Relaxed structures from a DFT study of an O vacancy near the interface of SiO2 on Si0.75Ge0.25(110) strained to Si

They can include metastable forms and reference structures, such as a clean host or a free molecule. Learned potentials proposed many of the starting structures, and made any amorphous part.

A periodic cell (Ge24H6O72Si128, charge +2), relaxed in r2SCAN:
230
Lattice="10.8886 0 0 0 11.5491 0 -0.1192 0.8476 31.2664" pbc="T T T"
Si 1.494 4.185 0.431
Si 1.505 0.347 0.575
Si 7.93 2.174 0.639
Si 7.978 6.104 0.618
Si 2.872 2.272 0.706
Si 2.862 6.092 0.675
Si 1.46 7.969 0.696
Si 2.756 9.919 0.715
Si 6.61 0.238 0.832
Si 6.689 4.165 0.827
Si 6.718 8.065 0.831
Si 8.08 9.961 0.76
Si 9.497 2.232 2.444
Si 0.02 4.15 2.382
Si 0.019 0.329 2.477
Si 9.496 6.061 2.455
Ge 0.014 7.984 2.599
Si 9.534 9.967 2.592
Si 4.013 2.223 2.743
Si 4.026 6.088 2.706
Si 3.999 9.939 2.701
Si 5.343 0.283 2.774
Ge 5.398 4.144 2.79
Ge 5.41 8.016 2.789
Si 8.165 2.217 4.448
Si 1.275 4.191 4.434
Si 1.234 0.3 4.52
Si 8.201 6.06 4.475
Si 6.775 0.329 4.606
Ge 2.612 2.219 4.624
Si 6.843 4.158 4.647
Si 2.667 6.066 4.592
Si 1.292 7.975 4.622
Ge 2.65 9.918 4.638
Ge 8.185 9.932 4.578
Si 6.825 7.979 4.668
Si 10.853 0.255 6.494
Ge 9.46 2.199 6.465
Ge -0.014 4.16 6.459
Si 5.466 4.158 6.546
Si 4.07 6.067 6.499
Si 9.488 6.112 6.451
Si 5.457 0.274 6.553
Ge 4.063 2.235 6.575
Si 5.435 7.984 6.566
Si 10.859 7.992 6.556
Si 4.075 9.926 6.565
Si 9.499 9.917 6.565
Ge 8.127 6.065 8.412
Ge 1.33 0.291 8.464
Si 6.781 0.289 8.484
Si 2.7 2.228 8.522
Si 8.13 2.197 8.46
Si 1.323 4.131 8.46
Si 6.766 4.122 8.485
Ge 2.715 6.059 8.469
Si 1.323 8.018 8.486
Si 6.742 8.027 8.523
Si 2.733 9.883 8.503
Si 8.145 9.907 8.491
Si 9.48 2.203 10.39
Si -0.012 4.088 10.399
Si 4.066 6.101 10.431
Ge 9.531 6.077 10.397
Si 0.013 8.021 10.442
Si 9.499 9.916 10.417
Si -0.036 11.822 10.441
Ge 5.406 11.817 10.446
Si 4.001 2.218 10.464
Ge 5.417 4.125 10.457
Si 5.429 7.989 10.48
Si 4.021 9.882 10.475
Si 8.131 2.193 12.322
Si 1.312 4.112 12.347
Si 2.679 2.185 12.401
Si 6.769 4.106 12.421
Ge 2.679 6.061 12.36
Ge 8.131 6.052 12.381
Si 1.301 8.029 12.418
Si 6.733 8.004 12.443
Si 2.705 9.899 12.432
Ge 8.156 9.9 12.392
Si 1.333 11.817 12.367
Si 6.763 11.849 12.409
Si 4.044 2.175 14.319
Ge 9.508 2.224 14.256
Si 0.006 4.148 14.297
Si 5.421 4.066 14.347
Ge 4.091 6.07 14.347
Si 9.52 6.07 14.307
Si 5.415 11.821 14.337
Si -0.028 7.977 14.364
Si 5.425 8.028 14.408
Si 4.022 9.924 14.406
Si 9.476 9.872 14.384
Ge 0.013 11.778 14.362
Si 1.445 4.097 16.161
Ge 8.074 6.049 16.191
Si 2.77 2.16 16.283
Ge 8.199 2.185 16.277
Si 6.732 4.092 16.284
Si 2.72 6.026 16.278
Si 8.076 9.899 16.27
Si 6.749 11.826 16.267
Ge 1.3 7.975 16.379
Si 6.682 8.016 16.406
Si 2.709 9.921 16.395
Si 1.338 11.846 16.356
Si 9.513 5.941 18.049
Si 0.18 4.186 18.085
Si 4.107 2.172 18.236
Si 9.654 2.319 18.193
Si 4.017 5.98 18.227
Si 9.399 9.949 18.189
Si 5.457 11.791 18.235
Si 5.435 4.102 18.264
Si 10.669 7.963 18.266
Si -0.05 11.798 18.292
Si 5.278 7.931 18.391
Si 4.001 9.97 18.406
O 8.561 5.511 19.321
H 3.176 2.152 19.403
O 8.588 2.753 19.367
O 1.034 4.332 19.496
O 6.459 11.735 19.535
O 6.368 4.112 19.625
O 3.089 5.97 19.579
O 8.485 10.034 19.556
O 0.855 11.576 19.641
O 6.081 7.645 19.813
O 3.123 10.269 19.773
Si 7.955 4.137 19.941
Si 1.899 5.321 20.458
Si 7.414 10.825 20.475
Si 0.275 7.917 20.559
Si 1.773 10.646 20.61
O 0.998 6.536 21.026
O 1.077 9.247 21.014
H 9.829 7.96 21.181
Si 6.085 8.165 21.347
O 6.58 9.708 21.294
O 8.344 4.155 21.474
O 8.131 11.83 21.509
O 2.483 4.481 21.69
O 4.606 8.148 22.021
O 1.974 11.466 21.968
O 7.005 7.21 22.294
O 4.961 3.982 22.532
O 3.124 2.089 22.642
Si 3.374 3.683 22.754
O 6.681 2.05 22.883
Si 8.75 4.633 22.945
Si 7.723 0.829 22.98
O 9.22 6.192 23.008
Si 2.092 0.972 23.19
Si 6.118 3.413 23.53
O 9.969 3.729 23.468
Si 8.137 7.316 23.471
O 0.717 1.701 23.634
Si 4.417 8.306 23.629
O 8.396 8.925 23.601
O 9.045 1.263 23.773
O 7.361 4.426 23.77
O 6.971 11.199 23.763
O 3.175 9.26 23.968
Si 10.216 2.291 24.176
O 5.8 8.92 24.232
O 3.001 4.082 24.288
O 4.076 6.85 24.274
Si 7.197 9.737 24.378
O 2.642 11.739 24.5
O 0.75 10.011 24.851
O 5.399 3.176 24.972
O 7.917 6.941 25.049
H 0.344 9.16 25.033
Si 2.348 10.218 24.98
Si 3.996 3.756 25.539
O 10.134 2.535 25.785
Si 3.69 6.617 25.836
O 7.572 9.944 25.938
O 2.09 6.709 26.124
O 8.871 4.823 26.231
O 4.219 5.164 26.32
Si 8.821 6.436 26.293
O 10.386 6.916 26.307
H 6.68 0.735 26.504
O 3.323 2.644 26.483
O 2.824 9.923 26.51
O 4.435 7.812 26.622
Si 9.447 3.473 26.906
Si 6.755 10.902 26.973
Si 0.865 6.72 27.194
O 5.278 10.306 27.153
Si 4.082 9.254 27.272
O 8.132 7.026 27.631
O 8.205 2.768 27.679
O 1.36 1.384 27.79
Si 2.634 2.37 27.903
O 10.502 3.865 28.074
O 1.028 8.033 28.14
O 7.478 10.843 28.424
O 2.185 3.808 28.527
O 9.884 11.997 28.507
Si 0.856 4.759 28.609
O 9.701 9.398 28.684
O 3.872 8.905 28.846
O 3.682 1.593 28.874
Si 0.562 12.088 28.904
Si 7.494 3.354 29.004
O 7.407 4.952 28.96
Si 7.437 6.553 28.994
O 1.142 10.569 29.01
Si 8.943 10.788 29.047
O 5.968 2.839 29.083
O 5.932 7.145 29.111
Si 0.36 9.141 29.088
Si 4.778 8.012 29.844
Si 4.789 2.131 29.909
O 0.644 5.093 30.208
O 8.343 2.924 30.336
O 8.333 7.007 30.29
O 0.662 1.255 30.364
O 0.396 8.648 30.632
O 3.787 7.02 30.664
O 8.861 10.907 30.661
O 5.458 0.954 30.803
H 3.576 10.755 30.837
O 4.013 3.157 30.901
O 5.518 9.029 30.863
H 5.595 5.061 30.98

A periodic cell (Ge24H6O72Si128, charge +1, net moment 1 μB), relaxed in r2SCAN:
230
Lattice="10.8886 0 0 0 11.5491 0 -0.1192 0.8476 31.2664" pbc="T T T"
Si 7.974 2.184 0.624
Si 1.566 3.998 0.609
Si 8.006 6.083 0.637
Si 2.887 5.989 0.674
Si 1.519 7.878 0.678
Si 6.672 0.231 0.825
Si 2.963 2.125 0.825
Si 2.781 9.853 0.766
Si 8.15 9.99 0.772
Si 6.711 4.144 0.858
Si 6.792 8.067 0.861
Si 1.573 0.255 0.959
Si 9.522 2.196 2.477
Si 0.058 4.103 2.491
Si 9.534 6.009 2.475
Ge 0.052 7.937 2.579
Si 9.576 9.911 2.625
Si 0.012 0.294 2.663
Si 4.073 6.034 2.71
Si 4.068 9.873 2.723
Si 5.418 0.225 2.781
Si 4.13 2.156 2.81
Ge 5.452 4.117 2.843
Ge 5.476 7.97 2.822
Si 8.195 2.185 4.488
Si 1.332 4.148 4.513
Si 8.254 6.026 4.518
Si 1.275 0.26 4.646
Si 6.835 0.27 4.627
Ge 2.658 2.184 4.65
Si 2.71 6.041 4.607
Si 1.34 7.936 4.62
Ge 2.689 9.892 4.648
Ge 8.223 9.88 4.612
Si 6.901 4.123 4.691
Si 6.875 7.918 4.712
Ge 9.504 2.161 6.502
Ge 0.023 4.136 6.515
Si 4.11 6.034 6.519
Si 9.545 6.075 6.485
Si -0.005 0.235 6.588
Si 5.491 0.245 6.564
Ge 4.111 2.198 6.601
Si 5.499 4.138 6.575
Si 0.014 7.971 6.562
Si 5.464 7.959 6.594
Si 4.115 9.887 6.579
Si 9.548 9.877 6.596
Ge 8.153 6.053 8.431
Ge 1.377 0.26 8.529
Si 6.819 0.257 8.497
Si 2.734 2.211 8.545
Si 8.149 2.184 8.48
Si 1.368 4.096 8.498
Si 6.801 4.097 8.51
Ge 2.743 6.042 8.487
Si 1.369 7.989 8.492
Si 6.777 7.995 8.544
Si 2.767 9.867 8.518
Si 8.17 9.887 8.508
Si 9.508 2.183 10.407
Si 0.009 4.079 10.416
Si 4.097 6.079 10.446
Ge 9.567 6.056 10.405
Si 0.038 8.014 10.44
Si 9.534 9.893 10.428
Si 4.039 2.196 10.479
Ge 5.438 4.121 10.472
Si 5.45 7.979 10.492
Si 4.061 9.857 10.483
Si -0.018 11.815 10.474
Ge 5.429 11.809 10.451
Si 8.146 2.189 12.331
Si 2.695 2.183 12.403
Si 1.335 4.096 12.356
Si 6.799 4.093 12.424
Ge 2.69 6.06 12.365
Ge 8.151 6.051 12.383
Si 1.325 8.017 12.416
Si 6.76 7.988 12.446
Si 2.722 9.897 12.426
Ge 8.176 9.894 12.398
Si 1.359 11.802 12.385
Si 6.794 11.83 12.408
Si 4.068 2.169 14.313
Ge 9.53 2.213 14.262
Si 0.015 4.15 14.293
Si 5.433 4.072 14.337
Ge 4.108 6.065 14.348
Si 9.543 6.065 14.302
Si 5.429 11.823 14.325
Si -0.017 7.982 14.36
Si 5.43 8.033 14.398
Si 4.041 9.921 14.395
Si 9.492 9.863 14.392
Ge 0.022 11.778 14.366
Si 1.464 4.099 16.143
Ge 8.077 6.062 16.178
Si 2.78 2.167 16.266
Ge 8.199 2.187 16.273
Si 6.751 4.091 16.268
Si 2.73 6.035 16.282
Si 8.077 9.902 16.279
Si 6.755 11.823 16.261
Ge 1.32 7.979 16.366
Si 6.685 8.017 16.393
Si 2.718 9.933 16.384
Si 1.354 11.851 16.352
Si 0.17 4.194 18.034
Si 9.519 5.954 18.021
Si 4.111 2.189 18.217
Si 9.657 2.327 18.178
Si 5.448 4.111 18.229
Si 4.028 5.976 18.226
Si 10.676 7.979 18.25
Si 9.404 9.97 18.191
Si 5.456 11.813 18.221
Si -0.045 11.814 18.267
Si 5.264 7.949 18.359
Si 4.002 9.987 18.389
O 8.582 5.533 19.319
H 3.196 2.182 19.401
O 8.639 2.771 19.406
O 1.009 4.338 19.464
O 6.456 11.785 19.54
O 6.382 4.112 19.601
O 3.132 5.917 19.614
O 8.528 10.112 19.597
O 0.827 11.569 19.654
O 6.075 7.71 19.805
O 3.118 10.272 19.779
Si 7.964 4.158 19.909
Si 1.892 5.29 20.426
Si 0.294 7.895 20.525
Si 7.428 10.901 20.47
Si 1.753 10.628 20.581
O 1.031 6.524 21.029
O 1.079 9.231 21.046
H 9.861 7.929 21.183
Si 6.076 8.255 21.31
O 6.605 9.782 21.315
O 8.283 4.22 21.469
O 8.1 11.916 21.544
O 2.405 4.375 21.656
O 4.6 8.265 22.018
O 1.92 11.448 21.975
O 6.952 7.293 22.299
O 4.893 3.985 22.518
Si 3.315 3.65 22.742
O 3.115 2.029 22.768
Si 8.698 4.713 22.917
Si 7.681 0.904 23.007
O 6.621 2.108 22.967
O 9.172 6.269 23.04
Si 1.963 0.974 23.163
O 9.917 3.816 23.448
O 0.622 1.778 23.546
Si 6.069 3.508 23.539
Si 8.064 7.371 23.476
Si 4.458 8.358 23.619
O 8.409 8.97 23.646
O 8.99 1.341 23.836
O 7.316 4.515 23.758
O 6.956 11.254 23.794
O 3.203 9.32 24.009
Si 10.161 2.397 24.168
O 2.918 4.116 24.253
O 4.097 6.909 24.259
O 5.801 8.99 24.272
Si 7.205 9.801 24.404
O 2.227 11.664 24.549
H 0.143 9.431 24.632
O 5.364 3.393 25
O 7.727 6.983 25.035
Si 2.409 10.185 25.077
O 0.854 9.363 25.291
Si 3.898 3.836 25.521
O 10.158 2.668 25.773
Si 3.572 6.715 25.786
O 1.956 7.016 25.875
O 10.18 7.402 25.968
O 7.618 10.012 25.956
O 9.067 5.037 26.201
Si 8.751 6.615 26.236
O 3.914 5.244 26.335
O 3.365 2.613 26.405
Si 0.737 7.927 26.359
H 6.683 0.776 26.555
O 4.337 7.839 26.643
O 2.855 9.999 26.598
Si 9.494 3.639 26.896
Si 6.768 10.937 27.003
O 5.299 10.3 27.097
Si 4.119 9.271 27.354
O 1.479 1.145 27.5
O 8.212 2.944 27.609
O 8.163 7.122 27.637
Si 2.73 2.155 27.8
O 0.94 8.418 27.86
O 10.555 4.001 28.061
O 9.784 11.962 28.241
O 7.413 10.83 28.477
O 2.164 3.476 28.563
O 3.823 1.399 28.731
Si 0.439 12.237 28.664
O 9.645 9.426 28.767
O 7.311 5.024 28.869
O 3.897 8.953 28.91
O 5.96 2.837 29.042
Si 7.458 3.431 28.969
Si 7.45 6.612 28.999
O 5.966 7.259 29.089
Si 0.329 9.285 29.111
Si 8.903 10.843 29.052
Si 0.678 3.532 29.227
O 0.97 10.791 29.205
O 0.38 1.973 29.673
Si 4.826 2.018 29.859
Si 4.801 8.028 29.915
O 8.341 3.014 30.276
O 8.367 6.974 30.291
O 0.601 4.573 30.45
O 0.574 8.551 30.503
O 3.817 6.979 30.65
O 8.915 11.081 30.641
O 5.577 0.894 30.743
O 3.942 2.947 30.844
H 3.535 10.818 30.843
O 5.521 9.036 30.938
H 5.604 5.004 31.013

A periodic cell (Ge24H6O72Si128, charge +1, net moment 1 μB), relaxed in r2SCAN:
230
Lattice="10.8886 0 0 0 11.5491 0 -0.1192 0.8476 31.2664" pbc="T T T"
Si 1.545 0.317 0.649
Si 7.995 2.183 0.64
Si 1.564 4.093 0.597
Si 8.018 6.094 0.641
Si 1.511 7.894 0.643
Si 2.909 6.033 0.713
Si 2.776 9.878 0.712
Si 6.684 0.235 0.838
Si 2.963 2.199 0.767
Si 6.732 4.149 0.837
Si 8.113 9.947 0.829
Si 6.759 8.044 0.879
Si 0.05 0.31 2.523
Si 9.539 2.207 2.471
Si 0.06 4.122 2.481
Si 9.541 6.028 2.471
Ge 0.057 7.956 2.561
Si 9.585 9.932 2.632
Si 4.071 6.054 2.739
Si 4.035 9.909 2.701
Si 5.396 0.253 2.77
Si 4.091 2.182 2.788
Ge 5.444 4.128 2.808
Ge 5.434 7.998 2.818
Si 8.194 2.195 4.473
Si 1.321 4.161 4.508
Si 8.236 6.045 4.497
Si 1.276 0.276 4.557
Si 6.82 0.29 4.616
Ge 2.652 2.202 4.645
Si 2.698 6.05 4.619
Si 1.334 7.949 4.607
Ge 2.68 9.907 4.637
Ge 8.222 9.907 4.61
Si 6.891 4.131 4.66
Si 6.864 7.949 4.688
Si -0.01 0.248 6.517
Ge 9.493 2.171 6.488
Ge 0.006 4.15 6.503
Si 4.108 6.045 6.517
Si 9.527 6.089 6.469
Si 0.001 7.982 6.546
Si 5.485 0.258 6.557
Ge 4.106 2.209 6.593
Si 5.496 4.146 6.554
Si 5.461 7.973 6.578
Si 4.109 9.9 6.566
Si 9.541 9.892 6.589
Ge 8.144 6.063 8.421
Ge 1.366 0.268 8.478
Si 6.811 0.265 8.49
Si 2.722 2.22 8.53
Si 8.143 2.19 8.47
Si 1.356 4.106 8.485
Si 6.795 4.103 8.492
Ge 2.736 6.05 8.48
Si 1.358 7.996 8.476
Si 6.77 8.006 8.531
Si 2.756 9.875 8.5
Si 8.165 9.898 8.501
Si 9.501 2.187 10.397
Si 0 4.085 10.406
Si 4.089 6.084 10.438
Ge 9.558 6.061 10.397
Si 0.03 8.018 10.429
Si 9.527 9.899 10.419
Si -0.023 11.819 10.439
Ge 5.418 11.814 10.441
Si 4.026 2.2 10.465
Ge 5.429 4.124 10.453
Si 5.441 7.986 10.479
Si 4.049 9.863 10.469
Si 8.139 2.19 12.323
Si 1.325 4.099 12.347
Si 2.684 2.184 12.391
Si 6.789 4.093 12.406
Ge 2.682 6.062 12.358
Ge 8.141 6.053 12.377
Si 1.315 8.018 12.406
Si 6.75 7.99 12.435
Si 2.712 9.899 12.414
Ge 8.168 9.896 12.389
Si 1.349 11.803 12.36
Si 6.784 11.832 12.399
Si 4.058 2.167 14.3
Ge 9.52 2.212 14.258
Si 0.005 4.149 14.285
Si 5.423 4.07 14.318
Ge 4.098 6.063 14.342
Si 9.531 6.064 14.3
Ge 0.012 11.777 14.347
Si 5.42 11.821 14.317
Si -0.028 7.981 14.351
Si 5.421 8.031 14.389
Si 4.031 9.919 14.385
Si 9.482 9.862 14.383
Si 1.451 4.096 16.137
Si 6.741 4.085 16.246
Ge 8.067 6.055 16.181
Si 2.768 2.163 16.252
Ge 8.191 2.183 16.274
Si 2.717 6.032 16.277
Si 8.069 9.899 16.273
Si 1.343 11.848 16.336
Si 6.746 11.819 16.255
Ge 1.306 7.976 16.36
Si 6.676 8.012 16.385
Si 2.707 9.929 16.373
Si 0.162 4.186 18.032
Si 9.505 5.942 18.031
Si 4.098 2.18 18.202
Si 9.648 2.322 18.184
Si 5.433 4.101 18.2
Si 4.018 5.967 18.219
Si 10.662 7.969 18.247
Si 9.399 9.966 18.185
Si 5.447 11.806 18.214
Si -0.049 11.808 18.26
Si 5.255 7.941 18.351
Si 3.995 9.978 18.376
O 8.587 5.517 19.343
H 3.183 2.18 19.386
O 8.645 2.765 19.426
O 1.007 4.326 19.459
O 6.447 11.78 19.535
O 6.371 4.096 19.565
O 3.135 5.895 19.615
O 8.529 10.12 19.593
O 0.827 11.56 19.644
O 6.064 7.705 19.798
O 3.112 10.255 19.767
Si 7.943 4.144 19.915
Si 1.89 5.273 20.425
Si 0.286 7.879 20.521
Si 7.423 10.901 20.466
Si 1.749 10.612 20.57
O 1.032 6.512 21.023
O 1.068 9.218 21.033
H 9.856 7.906 21.188
Si 6.066 8.253 21.303
O 6.611 9.773 21.308
O 8.178 4.202 21.489
O 8.086 11.915 21.548
O 2.395 4.357 21.658
O 4.59 8.287 22.008
O 1.927 11.422 21.967
O 6.923 7.282 22.301
O 4.869 3.964 22.557
O 3.095 2.008 22.78
Si 3.288 3.63 22.758
Si 8.639 4.669 22.934
Si 7.66 0.88 23.018
O 6.578 2.064 22.991
O 9.121 6.223 23.046
Si 1.945 0.945 23.158
O 9.881 3.778 23.417
O 0.592 1.74 23.508
Si 8.031 7.34 23.482
Si 6.025 3.454 23.584
Si 4.455 8.351 23.611
O 8.396 8.933 23.662
O 7.283 4.447 23.817
O 6.949 11.218 23.794
O 8.961 1.32 23.859
O 3.196 9.3 24.018
Si 10.147 2.371 24.153
O 4.113 6.885 24.222
O 2.869 4.09 24.266
O 5.79 8.974 24.286
Si 7.199 9.774 24.419
O 2.19 11.638 24.553
H 0.129 9.444 24.676
O 5.285 3.3 25.03
O 7.689 6.941 25.04
Si 2.404 10.165 25.09
O 0.857 9.332 25.31
Si 3.833 3.805 25.546
Si 3.573 6.694 25.743
O 10.195 2.657 25.752
O 1.951 6.968 25.779
O 10.163 7.362 25.898
O 7.618 9.996 25.967
O 9.076 5.009 26.207
Si 8.74 6.582 26.221
O 3.918 5.235 26.318
Si 0.729 7.845 26.307
H 6.626 0.744 26.537
O 3.211 2.672 26.49
O 4.313 7.827 26.607
O 2.883 10.008 26.603
Si 9.56 3.619 26.895
Si 6.783 10.923 27.026
O 5.343 10.234 27.197
Si 4.12 9.239 27.364
O 8.303 2.914 27.639
O 8.184 7.114 27.629
O 1.389 1.363 27.845
O 0.932 8.248 27.831
Si 2.681 2.322 27.969
O 10.648 3.966 28.038
O 7.501 10.906 28.466
O 9.894 12.04 28.562
O 2.272 3.694 28.733
O 9.694 9.443 28.699
O 3.82 1.533 28.808
Si 0.973 4.674 28.852
O 7.437 5.011 28.899
O 3.875 8.87 28.906
Si 7.552 3.415 28.993
Si 7.479 6.606 28.999
Si 0.362 9.177 29.05
O 1.14 10.599 29.048
Si 0.568 12.125 28.987
O 6.037 2.858 29.051
O 5.965 7.191 29.071
Si 8.956 10.832 29.118
Si 4.885 2.099 29.895
Si 4.816 7.98 29.905
O 8.4 2.977 30.311
O 8.367 7.034 30.292
O 0.686 1.288 30.427
O 0.595 4.882 30.419
O 0.555 8.492 30.483
O 3.849 6.951 30.69
O 8.908 10.894 30.717
O 5.591 0.926 30.752
H 3.593 10.768 30.83
O 4.064 3.066 30.9
O 5.558 9.01 30.892
H 5.656 5.034 30.971

A periodic cell (Ge24H6O72Si128, charge +1, net moment 1 μB), relaxed in r2SCAN:
230
Lattice="10.8886 0 0 0 11.5491 0 -0.1192 0.8476 31.2664" pbc="T T T"
Si 1.494 4.185 0.446
Si 1.508 0.348 0.591
Si 7.976 6.107 0.629
Si 7.928 2.177 0.66
Si 2.869 2.275 0.723
Si 2.857 6.095 0.689
Si 1.461 7.971 0.704
Si 2.756 9.922 0.73
Si 6.612 0.238 0.847
Si 6.69 4.166 0.841
Si 6.719 8.065 0.839
Si 8.078 9.962 0.773
Si 0.018 4.154 2.396
Si 0.017 0.332 2.488
Si 9.499 2.233 2.46
Si 9.497 6.061 2.463
Ge 0.013 7.988 2.606
Si 9.535 9.966 2.603
Si 4.027 6.089 2.717
Si 4.004 9.939 2.714
Si 5.343 0.288 2.786
Si 4.017 2.223 2.755
Ge 5.395 4.15 2.804
Ge 5.408 8.021 2.796
Si 1.278 4.192 4.448
Si 1.237 0.301 4.532
Si 8.166 2.223 4.465
Si 8.202 6.066 4.487
Si 6.779 0.33 4.617
Ge 2.612 2.225 4.633
Si 2.666 6.072 4.603
Si 1.295 7.976 4.63
Ge 2.648 9.925 4.646
Ge 8.184 9.937 4.588
Si 6.848 4.159 4.656
Si 6.829 7.978 4.673
Si 10.853 0.264 6.503
Ge 9.465 2.2 6.478
Ge -0.014 4.169 6.471
Si 4.075 6.069 6.506
Si 9.493 6.113 6.46
Si 5.457 0.281 6.562
Ge 4.068 2.236 6.583
Si 5.468 4.164 6.555
Si 5.436 7.991 6.571
Si 10.859 8 6.563
Si 4.08 9.927 6.571
Si 9.504 9.919 6.573
Ge 8.127 6.074 8.421
Ge 1.338 0.292 8.471
Si 6.786 0.291 8.492
Si 2.702 2.236 8.529
Si 8.13 2.205 8.469
Si 1.329 4.132 8.469
Si 6.77 4.123 8.494
Ge 2.717 6.066 8.476
Si 1.33 8.019 8.489
Si 6.746 8.028 8.527
Si 2.737 9.89 8.508
Si 8.146 9.915 8.497
Si 9.486 2.205 10.396
Si -0.01 4.096 10.406
Si 4.072 6.102 10.436
Ge 9.538 6.079 10.401
Si 0.016 8.029 10.444
Si 9.507 9.918 10.418
Si -0.033 11.83 10.444
Si 4.007 2.22 10.469
Ge 5.419 4.133 10.464
Si 5.431 7.997 10.484
Si 4.03 9.882 10.478
Ge 5.407 11.826 10.452
Si 8.135 2.199 12.327
Si 2.681 2.193 12.403
Si 1.317 4.113 12.353
Si 6.778 4.106 12.423
Ge 2.68 6.069 12.363
Ge 8.135 6.059 12.387
Si 1.307 8.031 12.419
Si 6.741 8.005 12.444
Si 2.709 9.907 12.432
Ge 8.161 9.906 12.392
Si 1.341 11.818 12.368
Si 6.771 11.849 12.411
Si 4.052 2.177 14.318
Ge 9.516 2.223 14.26
Si 5.426 4.073 14.347
Si 0.009 4.153 14.302
Ge 4.099 6.071 14.346
Si 9.528 6.071 14.31
Si 5.419 11.828 14.337
Si -0.025 7.984 14.365
Si 5.427 8.035 14.407
Si 4.03 9.927 14.405
Si 9.483 9.873 14.382
Ge 0.017 11.784 14.362
Si 1.454 4.098 16.164
Ge 8.08 6.056 16.196
Si 2.776 2.164 16.28
Ge 8.2 2.19 16.278
Si 6.741 4.094 16.284
Si 2.727 6.031 16.278
Si 8.078 9.906 16.267
Si 6.751 11.827 16.271
Ge 1.311 7.976 16.373
Si 6.689 8.019 16.404
Si 2.715 9.924 16.398
Si 1.346 11.847 16.357
Si 0.187 4.189 18.084
Si 9.522 5.943 18.05
Si 4.113 2.177 18.234
Si 9.661 2.322 18.191
Si 4.027 5.982 18.223
Si 9.405 9.953 18.181
Si 5.454 11.792 18.239
Si 5.442 4.107 18.259
Si 10.676 7.97 18.258
Si -0.047 11.803 18.287
Si 5.286 7.934 18.389
Si 4.001 9.968 18.413
O 8.574 5.515 19.331
H 3.184 2.166 19.404
O 8.603 2.755 19.377
O 1.038 4.333 19.502
O 6.455 11.736 19.546
O 6.377 4.114 19.624
O 3.099 5.972 19.58
O 8.493 10.039 19.554
O 0.849 11.576 19.649
O 6.096 7.644 19.812
O 3.113 10.255 19.785
Si 7.963 4.139 19.938
Si 1.907 5.326 20.453
Si 0.275 7.916 20.546
Si 7.42 10.825 20.47
Si 1.763 10.643 20.612
O 1.009 6.543 21.025
O 1.052 9.254 21.043
H 9.829 7.943 21.173
Si 6.103 8.162 21.344
O 6.597 9.706 21.299
O 8.338 4.156 21.478
O 8.14 11.826 21.512
O 2.491 4.493 21.694
O 4.626 8.141 22.022
O 1.95 11.457 21.984
O 7.024 7.213 22.298
O 4.967 3.974 22.535
O 3.117 2.092 22.628
Si 3.378 3.686 22.752
O 6.691 2.044 22.894
Si 8.752 4.629 22.945
Si 7.731 0.822 22.982
O 9.232 6.185 23.017
Si 2.099 0.975 23.194
Si 6.124 3.409 23.535
O 9.968 3.717 23.465
Si 8.152 7.313 23.48
Si 4.433 8.303 23.628
O 8.418 8.925 23.609
O 0.722 1.69 23.659
O 9.059 1.244 23.777
O 7.364 4.423 23.775
O 6.981 11.19 23.765
O 3.2 9.276 23.952
H 0.342 9.668 24.147
Si 10.216 2.287 24.187
O 5.817 8.91 24.237
O 3.008 4.074 24.289
O 4.075 6.854 24.274
Si 7.211 9.732 24.386
O 2.665 11.739 24.495
O 5.403 3.168 24.974
O 0.79 9.873 24.97
Si 2.372 10.214 24.982
O 7.92 6.939 25.053
Si 4.002 3.755 25.543
O 10.124 2.536 25.792
Si 3.687 6.617 25.837
O 7.584 9.946 25.943
O 2.093 6.688 26.129
O 8.831 4.806 26.236
O 4.234 5.166 26.313
Si 8.811 6.422 26.305
O 10.377 6.865 26.329
H 6.677 0.729 26.501
O 3.325 2.648 26.489
O 2.845 9.952 26.512
O 4.427 7.819 26.617
Si 9.438 3.474 26.919
Si 6.765 10.9 26.981
Si 0.866 6.723 27.197
O 5.295 10.293 27.166
Si 4.085 9.256 27.282
O 8.113 7.022 27.633
O 8.21 2.757 27.702
O 1.363 1.39 27.794
Si 2.637 2.376 27.912
O 10.505 3.881 28.068
O 1.034 8.04 28.135
O 7.489 10.854 28.429
O 2.187 3.814 28.529
O 9.891 12.002 28.52
Si 0.86 4.771 28.618
O 9.705 9.403 28.689
O 3.687 1.597 28.878
O 3.87 8.9 28.851
Si 0.57 12.092 28.914
Si 7.495 3.35 29.024
O 7.409 4.948 28.963
Si 7.43 6.548 29.004
O 1.15 10.572 29.003
O 5.968 2.839 29.094
O 5.922 7.136 29.115
Si 0.367 9.145 29.086
Si 8.952 10.792 29.061
Si 4.788 2.133 29.924
Si 4.775 8.009 29.856
O 0.646 5.089 30.218
O 8.328 7.005 30.295
O 0.675 1.257 30.371
O 8.343 2.924 30.353
O 0.405 8.656 30.629
O 3.782 7.021 30.673
O 8.862 10.907 30.671
O 5.457 0.957 30.815
H 3.57 10.754 30.848
O 4.005 3.159 30.907
O 5.523 9.03 30.863
H 5.6 5.062 30.99
